Relaxed point defects in CsDyZnSe3 (Cmcm)

Each is one defect in a periodic cell, named by the atoms that it adds and removes. Nearby atoms may have rearranged, and its site needn't be the most stable one. Unless it was free, the lattice is the bulk crystal's, which may come from another functional.

One Se vacancy (Cs8Dy8Se23Zn8, charge +2), relaxed in r2SCAN+rVV10:
47
Lattice="6.1774 7.8966 0 4.1183 0 10.8751 10.2957 -7.8966 0" pbc="T T T"
Dy 4.049 -0.044 0.003
Se 6.254 -1.876 0.598
Se 14.324 -1.851 0.605
Se 8.226 5.958 0.632
Se 10.289 -7.072 2.72
Zn 2.051 -0.682 2.725
Zn 6.138 -0.728 2.728
Zn 14.447 -0.702 2.73
Se 4.123 0.805 2.703
Se 8.194 0.829 2.68
Se 12.391 0.853 2.7
Cs 6.16 3.804 2.727
Cs 10.283 3.823 2.707
Cs 8.244 -4.106 2.831
Cs 12.399 -4.147 2.775
Zn 10.297 -0.209 3.123
Se 6.157 -1.947 4.806
Se 10.316 -1.906 4.751
Se 14.431 -1.909 4.819
Se 8.223 5.984 4.806
Dy 4.105 -0.04 5.426
Dy 16.492 -0.016 5.442
Dy 8.16 -0.062 5.49
Dy 12.429 -0.036 5.514
Se 12.358 -6.022 6.038
Se 6.174 1.849 6.029
Se 10.294 1.808 5.982
Se 14.425 1.869 6.11
Cs 14.468 -3.809 7.949
Cs 8.205 4.101 8.039
Cs 10.277 -3.816 8.143
Zn 6.165 0.65 8.139
Zn 10.24 0.628 8.087
Zn 18.601 0.669 8.12
Cs 12.335 4.067 8.103
Se 8.221 -0.891 8.16
Se 12.356 -0.867 8.218
Se 16.505 -0.82 8.224
Zn 14.433 0.639 8.194
Se 10.301 7.033 8.155
Se 12.508 -5.89 10.193
Se 6.184 1.884 10.227
Se 10.159 1.961 10.152
Se 14.413 1.772 10.343
Dy 12.099 0.238 10.797
Dy 16.735 0.266 10.805
Dy 4.186 -0.038 10.874

One Se vacancy (Cs8Dy8Se23Zn8, charge -2), relaxed in r2SCAN+rVV10:
47
Lattice="6.1774 7.8966 0 4.1183 0 10.8751 10.2957 -7.8966 0" pbc="T T T"
Dy 4.088 -0.04 0.088
Dy 16.47 -0.008 0.35
Se 6.202 -1.921 0.645
Se 10.267 -1.937 0.61
Se 14.375 -1.918 0.643
Se 8.275 5.966 0.63
Cs 8.261 -4.228 2.69
Cs 12.367 -4.159 2.71
Zn 6.201 -0.662 2.739
Zn 10.252 -0.672 2.695
Zn 1.77 -0.347 2.738
Zn 14.687 -0.232 2.699
Se 8.225 0.848 2.718
Se 12.196 0.861 2.674
Cs 10.255 3.849 2.72
Cs 6.18 3.869 2.722
Se 4.228 0.838 2.766
Se 6.21 -1.932 4.822
Se 10.272 -1.924 4.785
Se 14.377 -1.913 4.762
Se 8.278 5.955 4.839
Dy 16.471 -0.012 5.087
Dy 12.385 -0.037 5.34
Dy 4.09 -0.079 5.468
Dy 8.237 -0.011 5.46
Se 12.344 -6.031 6.022
Se 14.417 1.889 6.003
Se 6.179 1.848 6.112
Se 10.304 1.87 6.068
Cs 10.299 -3.846 8.14
Cs 14.42 -3.812 8.097
Se 12.355 -0.853 8.123
Se 16.475 -0.808 8.05
Zn 14.439 0.646 8.091
Zn 18.534 0.651 8.146
Se 8.242 -0.858 8.185
Zn 6.152 0.646 8.235
Zn 10.293 0.638 8.153
Cs 8.221 4.118 8.177
Cs 12.334 4.093 8.186
Se 10.298 7.089 8.267
Se 10.293 1.866 10.245
Se 14.417 1.863 10.207
Se 12.374 -6.023 10.264
Se 6.173 1.892 10.323
Dy 16.506 -0.069 10.851
Dy 12.359 -0.013 10.851

One Se vacancy (Cs8Dy8Se23Zn8, charge -1, atomic moments summing to 0.6 μB), relaxed in r2SCAN+rVV10:
47
Lattice="6.1774 7.8966 0 4.1183 0 10.8751 10.2957 -7.8966 0" pbc="T T T"
Dy 12.383 -0.037 0.011
Dy 4.09 -0.026 0.064
Dy 16.462 -0.03 0.136
Se 6.185 -1.906 0.643
Se 10.284 -1.905 0.619
Se 14.398 -1.907 0.655
Se 8.236 5.996 0.656
Cs 8.271 -4.18 2.699
Cs 12.358 -4.131 2.708
Zn 6.174 -0.647 2.73
Zn 10.299 -0.645 2.707
Zn 1.68 -0.45 2.73
Zn 14.784 -0.419 2.707
Se 4.134 0.836 2.744
Se 8.235 0.849 2.72
Se 12.319 0.855 2.696
Cs 6.166 3.809 2.72
Cs 10.275 3.832 2.716
Se 6.19 -1.916 4.81
Se 10.287 -1.902 4.793
Se 14.406 -1.897 4.759
Se 8.243 5.988 4.804
Dy 16.473 -0.028 5.298
Dy 4.095 -0.047 5.427
Dy 8.232 -0.01 5.449
Dy 12.383 -0.023 5.37
Se 12.343 -6.02 6.038
Se 14.428 1.89 6.026
Se 6.169 1.863 6.087
Se 10.303 1.868 6.067
Cs 14.419 -3.809 8.114
Se 12.365 -0.846 8.134
Se 16.483 -0.83 8.099
Zn 14.436 0.653 8.122
Zn 18.536 0.658 8.149
Cs 10.297 -3.822 8.155
Se 8.226 -0.852 8.178
Zn 6.151 0.648 8.192
Zn 10.292 0.64 8.156
Cs 8.224 4.095 8.159
Cs 12.338 4.087 8.176
Se 10.286 7.057 8.211
Se 10.286 1.873 10.247
Se 14.424 1.87 10.227
Se 12.371 -6.009 10.257
Se 6.16 1.886 10.289
Dy 12.353 -0.005 10.864

One Dy vacancy (Cs8Dy7Se24Zn8, charge -3), loosely relaxed in r2SCAN+rVV10:
47
Lattice="6.1774 7.8966 0 4.1183 0 10.8751 10.2957 -7.8966 0" pbc="T T T"
Dy 3.995 0.003 0.01
Se 14.25 -2.012 0.65
Se 6.2 -1.874 0.621
Se 10.269 -1.867 0.63
Se 8.386 5.883 0.648
Cs 8.266 -4.155 2.591
Zn 1.974 -0.677 2.609
Zn 14.503 -0.696 2.61
Cs 6.155 3.86 2.59
Se 10.285 -7.095 2.695
Cs 12.303 -4.166 2.678
Zn 6.158 -0.624 2.695
Zn 10.298 -0.626 2.7
Se 4.123 0.853 2.727
Se 8.234 0.885 2.72
Se 12.349 0.85 2.729
Cs 10.34 3.818 2.731
Se 6.208 -1.89 4.774
Se 10.273 -1.885 4.783
Se 14.403 -1.904 4.795
Se 8.242 6.003 4.779
Dy 12.379 -0.03 5.411
Dy 16.486 0.011 5.364
Dy 4.105 -0.013 5.502
Dy 8.213 0.027 5.456
Se 12.345 -6.007 6.09
Se 6.19 1.902 6.071
Se 10.32 1.883 6.082
Se 14.385 1.886 6.093
Cs 10.252 -3.821 8.135
Se 8.24 -0.853 8.138
Se 12.356 -0.888 8.146
Se 16.468 -0.855 8.136
Zn 10.292 0.623 8.164
Zn 14.432 0.621 8.172
Cs 8.29 4.163 8.187
Se 10.31 7.091 8.172
Cs 14.438 -3.864 8.278
Zn 6.089 0.696 8.257
Zn 18.618 0.67 8.259
Cs 12.324 4.152 8.275
Se 12.205 -5.887 10.218
Se 10.324 1.863 10.234
Se 14.389 1.873 10.245
Se 6.341 2.009 10.221
Dy 12.355 -0.002 10.871
Dy 16.596 -0.005 10.857

One Dy vacancy (Cs8Dy7Se24Zn8, charge -2, atomic moments summing to 0.6 μB), loosely relaxed in r2SCAN+rVV10:
47
Lattice="6.1774 7.8966 0 4.1183 0 10.8751 10.2957 -7.8966 0" pbc="T T T"
Dy 4.051 -0.019 0.018
Se 14.291 -1.981 0.623
Se 6.209 -1.892 0.628
Se 10.281 -1.881 0.634
Se 8.343 5.932 0.632
Cs 8.265 -4.15 2.647
Zn 1.981 -0.66 2.629
Zn 14.49 -0.686 2.626
Cs 6.171 3.84 2.631
Se 10.282 -7.104 2.677
Cs 12.302 -4.167 2.731
Zn 6.169 -0.637 2.709
Zn 10.296 -0.637 2.712
Se 4.131 0.846 2.726
Se 12.347 0.843 2.721
Se 8.237 0.876 2.718
Cs 10.335 3.806 2.747
Se 6.204 -1.881 4.794
Se 10.279 -1.885 4.796
Se 14.404 -1.898 4.792
Se 8.242 6.007 4.78
Dy 12.371 -0.025 5.413
Dy 16.485 0.014 5.364
Dy 4.106 -0.016 5.502
Dy 8.221 0.022 5.453
Se 12.349 -6.009 6.087
Se 6.189 1.893 6.075
Se 10.314 1.882 6.068
Se 14.387 1.88 6.071
Cs 10.259 -3.811 8.121
Se 12.354 -0.88 8.148
Se 8.242 -0.844 8.146
Se 16.46 -0.849 8.139
Cs 8.291 4.165 8.134
Cs 14.42 -3.843 8.236
Zn 10.295 0.634 8.153
Zn 14.421 0.634 8.154
Zn 6.1 0.685 8.242
Zn 18.608 0.658 8.238
Cs 12.326 4.146 8.221
Se 10.308 7.102 8.19
Se 12.248 -5.934 10.235
Se 10.31 1.877 10.232
Se 14.384 1.888 10.236
Se 6.302 1.978 10.247
Dy 16.541 0.013 10.85
Dy 12.355 -0.002 10.871

One Zn vacancy (Cs8Dy8Se24Zn7, charge -2), relaxed in r2SCAN+rVV10:
47
Lattice="6.1774 7.8966 0 4.1183 0 10.8751 10.2957 -7.8966 0" pbc="T T T"
Dy 10.282 -7.879 0.001
Dy 8.316 -0.079 0.078
Dy 12.285 -0.058 0.116
Se 10.306 -1.935 0.479
Se 6.132 -1.899 0.641
Se 8.233 6.012 0.626
Se 14.451 -1.886 0.651
Se 10.348 -7.017 2.722
Cs 8.327 -3.967 2.715
Cs 12.272 -3.932 2.72
Zn 2.063 -0.646 2.718
Zn 6.157 -0.587 2.705
Zn 14.439 -0.575 2.727
Se 4.065 0.888 2.711
Se 8.13 0.874 2.708
Se 12.491 0.913 2.725
Cs 10.307 3.723 2.703
Cs 6.156 3.809 2.714
Se 6.134 -1.893 4.776
Se 14.455 -1.887 4.792
Se 8.243 6.01 4.806
Se 10.299 -1.942 4.957
Dy 8.313 -0.079 5.32
Dy 12.279 -0.068 5.344
Dy 4.134 0.013 5.428
Dy 16.464 0.014 5.461
Se 10.282 1.895 6.048
Se 12.375 -6.006 6.061
Se 6.189 1.872 6.064
Se 14.405 1.864 6.08
Se 12.357 -0.812 8.15
Zn 10.303 0.642 8.133
Zn 6.186 0.656 8.149
Cs 12.374 4.064 8.136
Cs 10.306 -3.787 8.155
Cs 14.395 -3.775 8.169
Se 8.216 -0.839 8.152
Se 16.502 -0.842 8.159
Zn 14.417 0.642 8.176
Zn 18.532 0.655 8.154
Cs 8.23 4.078 8.159
Se 10.305 7.037 8.152
Se 12.349 -6.028 10.237
Se 6.176 1.892 10.247
Se 10.31 1.877 10.227
Se 14.43 1.894 10.26
Dy 8.254 0.007 10.853

One interstitial Se atom (Cs8Dy8Se25Zn8, charge -2), loosely relaxed in r2SCAN+rVV10:
49
Lattice="6.1774 7.8966 0 4.1183 0 10.8751 10.2957 -7.8966 0" pbc="T T T"
Dy 10.267 -7.653 0.066
Dy 4.24 -0.301 0.118
Se 10.39 -1.831 0.559
Se 14.356 -1.73 0.599
Se 7.9 6.088 0.565
Se 4.753 -2.452 1.862
Cs 7.969 -3.862 2.437
Cs 12.351 -4.064 2.636
Cs 6.099 3.828 2.604
Se 10.075 -6.775 2.692
Zn 2.749 -1.294 2.707
Zn 10.301 -0.688 2.682
Zn 14.35 -0.47 2.674
Se 8.054 0.514 2.722
Se 12.214 0.949 2.702
Se 4.094 0.909 2.802
Zn 5.98 -0.796 3.035
Cs 9.734 3.24 3.79
Se 14.438 -1.812 4.703
Se 10.316 -1.928 4.753
Se 8.145 6.096 4.915
Se 6.1 -1.927 5.203
Dy 16.442 0.171 5.282
Dy 12.37 -0.001 5.432
Dy 4.089 0.082 5.504
Dy 8.203 -0.145 5.565
Se 14.352 2.023 5.905
Se 12.378 -5.903 6.008
Se 6.249 1.92 6.056
Se 10.275 1.587 6.492
Cs 10.265 -3.801 7.76
Se 12.734 -0.816 8.029
Zn 14.52 0.832 8.015
Se 16.525 -0.714 8.06
Zn 18.523 0.771 8.121
Cs 14.507 -3.785 8.177
Se 8.041 -0.945 8.228
Se 4.069 -0.71 8.215
Zn 6.183 0.704 8.19
Cs 8.272 4.12 8.3
Cs 12.229 4.059 8.329
Zn 10.347 0.183 8.514
Se 14.475 2.035 10.135
Se 12.296 -5.825 10.165
Se 6.297 1.895 10.293
Se 10.663 -1.799 10.363
Se 10.271 1.851 10.354
Dy 12.467 0.095 10.783
Dy 16.473 0.144 10.801

One interstitial Se atom (Cs8Dy8Se25Zn8, charge -1, atomic moments summing to 0.6 μB), relaxed in r2SCAN+rVV10:
49
Lattice="6.1774 7.8966 0 4.1183 0 10.8751 10.2957 -7.8966 0" pbc="T T T"
Dy 10.265 -7.722 0.073
Dy 4.243 -0.205 0.062
Se 10.371 -1.85 0.584
Se 14.369 -1.793 0.621
Se 7.997 6.05 0.56
Se 4.981 -2.323 1.724
Cs 8.049 -3.945 2.553
Cs 6.101 3.856 2.641
Se 10.135 -6.893 2.724
Cs 12.308 -4.076 2.674
Zn 2.631 -1.08 2.674
Zn 10.295 -0.687 2.691
Zn 14.366 -0.544 2.701
Se 8.079 0.601 2.713
Se 12.25 0.909 2.709
Se 4.094 0.95 2.8
Zn 6.023 -0.677 3.063
Cs 9.822 3.322 3.478
Se 10.271 -1.906 4.77
Se 14.397 -1.858 4.759
Se 8.192 6.064 4.861
Se 6.119 -1.889 5.168
Dy 16.431 0.088 5.333
Dy 12.335 -0.015 5.412
Dy 8.196 -0.063 5.535
Dy 4.079 0.08 5.525
Se 12.335 -5.955 6.049
Se 14.339 1.932 5.969
Se 6.205 1.935 6.082
Se 10.274 1.768 6.294
Cs 10.223 -3.835 7.778
Se 12.486 -0.828 8.085
Se 16.472 -0.782 8.099
Zn 14.442 0.739 8.078
Cs 14.423 -3.786 8.216
Se 8.17 -0.878 8.205
Zn 6.183 0.703 8.197
Zn 18.501 0.716 8.154
Se 10.26 7.145 8.221
Zn 10.314 0.487 8.319
Cs 8.246 4.128 8.268
Cs 12.288 4.096 8.287
Se 12.298 -5.892 10.202
Se 14.461 1.985 10.173
Se 6.285 1.871 10.31
Se 10.293 1.85 10.331
Se 10.73 -1.995 10.529
Dy 12.464 0.08 10.814
Dy 16.479 0.086 10.832

One interstitial Cs atom (Cs9Dy8Se24Zn8, charge +1), loosely relaxed in r2SCAN+rVV10:
49
Lattice="6.1774 7.8966 0 4.1183 0 10.8751 10.2957 -7.8966 0" pbc="T T T"
Dy 8.304 -0.156 0.013
Dy 4.125 0.171 0.047
Dy 10.336 -7.769 0.106
Dy 12.497 -0.244 0.086
Se 6.089 -1.847 0.58
Se 10.33 -2.032 0.68
Se 14.63 -1.956 0.734
Se 8.271 6.357 1.054
Zn 6.181 -0.373 2.516
Cs 8.18 -4.096 2.637
Zn 10.313 -0.734 2.743
Se 8.335 0.882 2.672
Cs 12.382 -4.041 2.79
Zn 14.507 -0.678 2.807
Se 12.391 0.742 2.77
Se 4.189 1.127 2.77
Cs 10.343 3.811 2.766
Se 10.255 -6.911 2.871
Cs 6.334 3.888 2.945
Zn 2.12 -0.284 3.032
Se 6.119 -1.673 4.479
Se 10.246 -1.99 4.83
Se 14.502 -1.94 4.883
Se 8.364 6.12 4.95
Dy 8.199 -0.081 5.41
Dy 12.372 -0.172 5.453
Dy 16.504 -0.003 5.544
Dy 4.171 0.176 5.51
Se 10.238 1.657 5.995
Se 6.281 1.937 6.137
Se 12.359 -5.976 6.178
Se 14.388 1.795 6.176
Cs 11.993 4.167 6.746
Cs 10.312 -3.87 8.189
Cs 14.44 -3.829 8.21
Se 12.366 -0.954 8.179
Se 8.191 -0.897 8.201
Se 16.555 -0.945 8.208
Se 4.22 -0.837 8.241
Zn 10.31 0.539 8.155
Zn 14.454 0.512 8.223
Zn 18.577 0.609 8.234
Zn 6.227 0.695 8.215
Cs 8.308 4.085 8.232
Cs 12.922 4.171 9.912
Se 10.411 1.853 10.195
Se 12.337 -6.051 10.319
Se 6.207 1.998 10.271
Se 14.617 1.581 10.382

One interstitial Dy atom (Cs8Dy9Se24Zn8, charge +3), loosely relaxed in r2SCAN+rVV10:
49
Lattice="6.1774 7.8966 0 4.1183 0 10.8751 10.2957 -7.8966 0" pbc="T T T"
Dy 4.071 -0.098 0.009
Dy 12.457 -0.081 0.01
Dy 8.23 3.062 0.627
Se 6.117 -1.984 0.679
Se 14.434 -1.951 0.684
Se 10.363 -1.933 0.654
Se 8.217 5.842 0.692
Se 8.24 1.012 2.56
Se 10.334 -7.12 2.703
Cs 8.337 -4.103 2.741
Zn 14.419 -0.661 2.748
Zn 6.117 -0.573 2.67
Zn 10.376 -0.6 2.685
Se 4.056 0.822 2.681
Se 12.376 0.91 2.659
Cs 12.317 -4.101 2.788
Zn 2.043 -0.712 2.828
Cs 5.92 3.865 3.237
Cs 10.547 3.913 3.181
Se 10.247 -1.757 4.775
Se 6.272 -1.723 4.768
Se 14.351 -1.807 4.881
Se 8.257 6.005 4.913
Dy 16.481 0.036 5.447
Dy 12.341 0.079 5.358
Dy 4.119 0.06 5.477
Dy 8.25 0.136 5.46
Se 14.422 1.936 6.017
Se 12.363 -5.978 6.063
Se 6.173 1.937 6.149
Se 10.297 1.972 6.109
Cs 12.408 4.239 7.74
Zn 14.383 0.625 8.028
Cs 10.312 -3.809 8.087
Se 12.359 -0.867 8.086
Se 8.288 -0.814 8.142
Zn 10.35 0.607 8.08
Zn 18.533 0.68 8.14
Cs 14.427 -3.818 8.207
Se 16.438 -0.8 8.165
Zn 6.168 0.651 8.195
Cs 8.188 4.124 8.249
Se 10.296 7.041 8.163
Se 10.324 1.849 10.237
Se 14.353 1.876 10.194
Se 12.343 -6.017 10.256
Se 6.203 1.792 10.325
Dy 12.354 -0.393 10.808
Dy 20.517 0.008 10.856

One interstitial Dy atom (Cs8Dy9Se24Zn8, charge +2, atomic moments summing to 0.7 μB), loosely relaxed in r2SCAN+rVV10:
49
Lattice="6.1774 7.8966 0 4.1183 0 10.8751 10.2957 -7.8966 0" pbc="T T T"
Dy 12.412 -0.068 0.002
Se 10.337 -1.926 0.645
Dy 8.241 3 0.619
Se 6.139 -1.988 0.674
Se 14.415 -1.947 0.684
Se 8.229 5.843 0.682
Se 8.245 1.026 2.628
Se 10.328 -7.116 2.701
Cs 8.328 -4.097 2.713
Zn 14.409 -0.654 2.74
Zn 6.141 -0.583 2.656
Zn 10.364 -0.599 2.669
Se 4.069 0.819 2.682
Se 12.373 0.909 2.667
Cs 12.308 -4.094 2.761
Zn 2.049 -0.707 2.798
Cs 5.935 3.861 3.219
Cs 10.538 3.896 3.178
Se 10.25 -1.762 4.769
Se 6.268 -1.721 4.777
Se 14.353 -1.806 4.874
Se 8.257 6.017 4.896
Dy 16.48 0.038 5.447
Dy 8.253 0.138 5.45
Dy 12.335 0.073 5.376
Dy 4.12 0.063 5.466
Se 14.425 1.923 6.034
Se 12.365 -5.975 6.069
Se 10.298 1.965 6.121
Se 6.165 1.938 6.151
Cs 12.401 4.224 7.752
Cs 10.317 -3.806 8.136
Se 12.354 -0.877 8.077
Se 8.266 -0.825 8.13
Zn 10.339 0.596 8.109
Zn 14.386 0.602 8.059
Zn 18.538 0.666 8.144
Cs 14.424 -3.811 8.248
Se 16.461 -0.822 8.152
Zn 6.163 0.641 8.198
Se 10.294 7.032 8.151
Cs 8.193 4.11 8.274
Se 10.236 1.882 10.219
Se 14.456 1.897 10.171
Se 12.367 -6.038 10.257
Se 6.183 1.785 10.321
Dy 12.343 -0.221 10.808
Dy 8.23 -0.097 10.871
Dy 20.533 -0.028 10.86

One interstitial Zn atom (Cs8Dy8Se24Zn9, charge +2), relaxed in r2SCAN+rVV10:
49
Lattice="6.1774 7.8966 0 4.1183 0 10.8751 10.2957 -7.8966 0" pbc="T T T"
Dy 4.099 -0.168 0.013
Dy 8.251 -0.116 0.028
Zn 8.23 3.242 0.045
Dy 12.417 -0.036 0.061
Se 6.21 -1.932 0.638
Se 8.219 5.67 0.605
Se 14.364 -1.965 0.672
Se 10.313 -1.852 0.661
Cs 8.328 -4.116 2.718
Zn 6.207 -0.584 2.677
Zn 10.301 -0.575 2.737
Se 4.031 0.72 2.679
Se 16.521 0.69 2.693
Se 12.385 0.885 2.719
Se 8.238 0.985 2.661
Cs 12.306 -4.13 2.788
Zn 14.397 -0.706 2.759
Zn 8.208 7.06 2.795
Cs 5.986 3.769 3.032
Cs 10.458 3.841 2.987
Se 6.26 -1.784 4.76
Se 10.274 -1.799 4.813
Se 14.361 -1.867 4.881
Se 8.236 5.939 4.909
Dy 12.351 0.048 5.42
Dy 8.255 0.115 5.428
Dy 4.113 -0.005 5.457
Dy 16.472 -0.018 5.459
Se 14.449 1.921 6.012
Se 12.361 -6.023 6.064
Se 6.141 1.896 6.131
Se 10.308 1.977 6.086
Cs 12.429 4.258 7.685
Cs 10.364 -3.767 8.095
Zn 18.527 0.655 8.148
Zn 14.364 0.751 8.116
Cs 14.413 -3.809 8.225
Se 8.342 -0.761 8.155
Se 12.373 -0.772 8.17
Se 16.399 -0.755 8.207
Zn 6.172 0.621 8.185
Zn 10.389 0.754 8.151
Cs 8.15 4.103 8.234
Se 10.282 7 8.151
Se 12.376 -6.039 10.263
Se 6.191 1.717 10.34
Se 10.334 2.011 10.309
Se 14.364 2.055 10.264
Dy 20.508 -0.08 10.847

One interstitial Zn atom (Cs8Dy8Se24Zn9, charge +1, atomic moments summing to 0.6 μB), relaxed in r2SCAN+rVV10:
49
Lattice="6.1774 7.8966 0 4.1183 0 10.8751 10.2957 -7.8966 0" pbc="T T T"
Dy 8.243 -0.122 0.011
Dy 4.103 -0.041 0.008
Dy 12.392 -0.024 0.023
Zn 8.236 3.184 0.338
Se 6.167 -1.914 0.641
Se 10.314 -1.892 0.646
Se 8.238 5.925 0.615
Se 14.404 -1.919 0.656
Se 10.313 -7.105 2.713
Cs 8.277 -4.099 2.714
Zn 2.055 -0.718 2.749
Zn 14.41 -0.671 2.742
Zn 6.182 -0.618 2.703
Zn 10.307 -0.629 2.728
Se 4.089 0.815 2.707
Se 8.24 0.884 2.688
Se 12.367 0.865 2.713
Cs 12.333 -4.102 2.752
Cs 6.063 3.812 2.995
Cs 10.407 3.832 2.968
Se 10.284 -1.856 4.811
Se 6.213 -1.826 4.798
Se 14.392 -1.864 4.854
Se 8.244 5.999 4.86
Dy 8.245 0.046 5.434
Dy 12.351 0.014 5.42
Dy 16.481 0.002 5.449
Dy 4.115 0.021 5.453
Se 14.425 1.901 6.033
Se 12.358 -6.001 6.071
Se 6.171 1.896 6.109
Se 10.297 1.915 6.074
Cs 12.378 4.179 7.824
Cs 10.319 -3.797 8.137
Zn 10.328 0.658 8.132
Zn 14.397 0.674 8.115
Cs 14.419 -3.809 8.194
Se 8.267 -0.827 8.154
Se 12.363 -0.834 8.153
Se 16.453 -0.821 8.175
Zn 6.176 0.644 8.18
Zn 18.532 0.659 8.155
Cs 8.203 4.101 8.204
Se 10.293 7.036 8.157
Se 10.324 1.922 10.239
Se 14.392 1.94 10.224
Se 12.36 -6.023 10.259
Se 6.185 1.845 10.285
Dy 10.272 7.869 10.872

Se in place of one Cs atom (Cs7Dy8Se25Zn8, charge +1), loosely relaxed in r2SCAN+rVV10:
48
Lattice="6.1774 7.8966 0 4.1183 0 10.8751 10.2957 -7.8966 0" pbc="T T T"
Dy 12.337 -0.094 0.048
Se 10.184 -1.897 0.631
Se 14.482 -1.899 0.619
Se 6.029 -2.065 0.677
Se 8.406 5.83 0.654
Se 10.301 4.987 1.846
Se 10.29 -7.086 2.724
Cs 12.325 -4.094 2.712
Zn 14.364 -0.704 2.743
Se 4.129 0.841 2.713
Se 12.318 0.784 2.74
Se 8.273 0.868 2.728
Cs 8.104 -4.188 2.819
Zn 10.271 -0.702 2.754
Zn 2.058 -0.595 2.792
Zn 6.246 -0.564 2.788
Cs 6.274 3.772 2.813
Se 10.26 -1.954 4.828
Se 14.407 -1.956 4.818
Se 6.193 -1.891 4.804
Se 8.255 5.982 4.809
Dy 4.135 -0.059 5.475
Dy 12.334 -0.079 5.46
Dy 16.467 -0.086 5.464
Dy 8.249 -0.023 5.472
Se 12.356 -6.069 6.076
Se 10.31 1.827 6.09
Se 14.406 1.798 6.065
Se 6.174 1.856 6.098
Cs 10.274 -3.853 8.037
Cs 12.377 4.046 8.007
Cs 14.398 -3.83 8.13
Zn 14.436 0.576 8.148
Cs 8.262 4.065 8.093
Se 8.24 -0.875 8.223
Se 16.483 -0.925 8.19
Zn 6.19 0.618 8.173
Zn 10.317 0.615 8.168
Zn 18.503 0.605 8.15
Se 10.319 7.017 8.237
Se 12.337 -0.903 8.255
Se 12.27 -6.007 10.237
Se 14.516 1.904 10.196
Se 6.161 1.868 10.274
Se 10.332 1.889 10.262
Dy 14.259 -7.742 10.868
Dy 8.254 0.147 10.852
Dy 12.529 0.205 10.872

Se in place of one Cs atom (Cs7Dy8Se25Zn8, charge -1), loosely relaxed in r2SCAN+rVV10:
48
Lattice="6.1774 7.8966 0 4.1183 0 10.8751 10.2957 -7.8966 0" pbc="T T T"
Dy 10.261 -7.853 0.054
Dy 8.194 -0.057 0.082
Dy 12.37 -0.106 0.07
Dy 4.043 0.116 0.057
Se 11.159 3.919 0.277
Se 10.241 -1.98 0.672
Se 14.443 -1.944 0.684
Se 6.101 -1.724 0.731
Se 8.205 6.141 0.69
Cs 7.871 -4.121 2.667
Zn 10.238 -0.718 2.749
Cs 6.417 3.813 2.745
Se 10.216 -7.007 2.778
Cs 12.306 -4.087 2.781
Zn 14.375 -0.694 2.773
Zn 2.053 -0.58 2.786
Se 8.255 0.846 2.774
Se 12.296 0.758 2.758
Se 4.109 0.944 2.797
Zn 6.149 -0.591 2.879
Se 10.236 -1.919 4.847
Se 8.246 6.043 4.842
Se 6.166 -1.863 4.918
Se 14.409 -1.937 4.857
Dy 4.119 -0.006 5.479
Dy 8.233 0.029 5.492
Dy 12.318 -0.041 5.471
Dy 16.464 -0.031 5.463
Se 12.346 -6.041 6.107
Se 14.379 1.844 6.089
Se 6.163 1.919 6.108
Se 10.329 1.876 6.134
Cs 10.308 -3.811 7.931
Zn 14.431 0.557 8.124
Cs 8.29 4.085 8.135
Cs 14.363 -3.824 8.195
Se 12.341 -0.883 8.214
Se 16.483 -0.924 8.184
Se 8.23 -0.795 8.232
Zn 18.525 0.605 8.187
Zn 6.169 0.691 8.196
Zn 10.313 0.677 8.219
Se 10.317 7.049 8.206
Cs 12.472 4.095 8.448
Se 12.293 -6.054 10.255
Se 14.359 1.659 10.29
Se 10.308 1.909 10.313
Se 6.128 1.977 10.27

Se in place of one Cs atom (Cs7Dy8Se25Zn8, charge -3), relaxed in r2SCAN+rVV10:
48
Lattice="6.1774 7.8966 0 4.1183 0 10.8751 10.2957 -7.8966 0" pbc="T T T"
Dy 12.298 -0.08 0.026
Dy 8.177 0.001 0.239
Se 6.063 -1.881 0.516
Se 10.235 -1.987 0.642
Se 14.455 -1.947 0.577
Se 8.203 6.118 0.56
Se 10.235 -7.036 2.713
Cs 7.622 -4.158 2.734
Cs 12.328 -4.117 2.709
Zn 14.416 -0.771 2.715
Zn 6.503 -0.674 2.719
Zn 10.235 -0.743 2.736
Zn 2.13 -0.619 2.686
Se 12.384 0.63 2.744
Se 4.159 0.891 2.682
Se 8.769 1.31 2.716
Se 10.07 3.428 2.688
Cs 6.465 3.835 2.671
Se 10.227 -1.981 4.826
Se 14.453 -1.983 4.832
Se 8.222 6.105 4.807
Se 6.076 -1.86 4.931
Dy 8.189 0.029 5.201
Dy 4.117 0.03 5.359
Dy 16.452 -0.002 5.424
Dy 12.312 -0.111 5.487
Se 6.161 1.952 6.017
Se 12.303 -5.967 6.102
Se 10.33 1.806 6.072
Se 14.363 1.822 6.091
Cs 8.307 4.067 8.023
Se 16.492 -0.92 8.144
Se 8.197 -0.8 8.089
Zn 6.189 0.691 8.096
Se 10.281 7.107 8.137
Cs 10.191 -3.806 8.243
Cs 14.37 -3.82 8.159
Se 12.331 -0.924 8.226
Zn 10.31 0.616 8.158
Zn 14.376 0.559 8.179
Zn 18.493 0.644 8.16
Cs 12.359 4.087 8.16
Se 14.414 1.792 10.224
Se 10.307 1.911 10.235
Se 6.161 1.957 10.188
Se 12.282 -6.024 10.257
Dy 8.247 0.01 10.846
Dy 14.404 -7.854 10.866
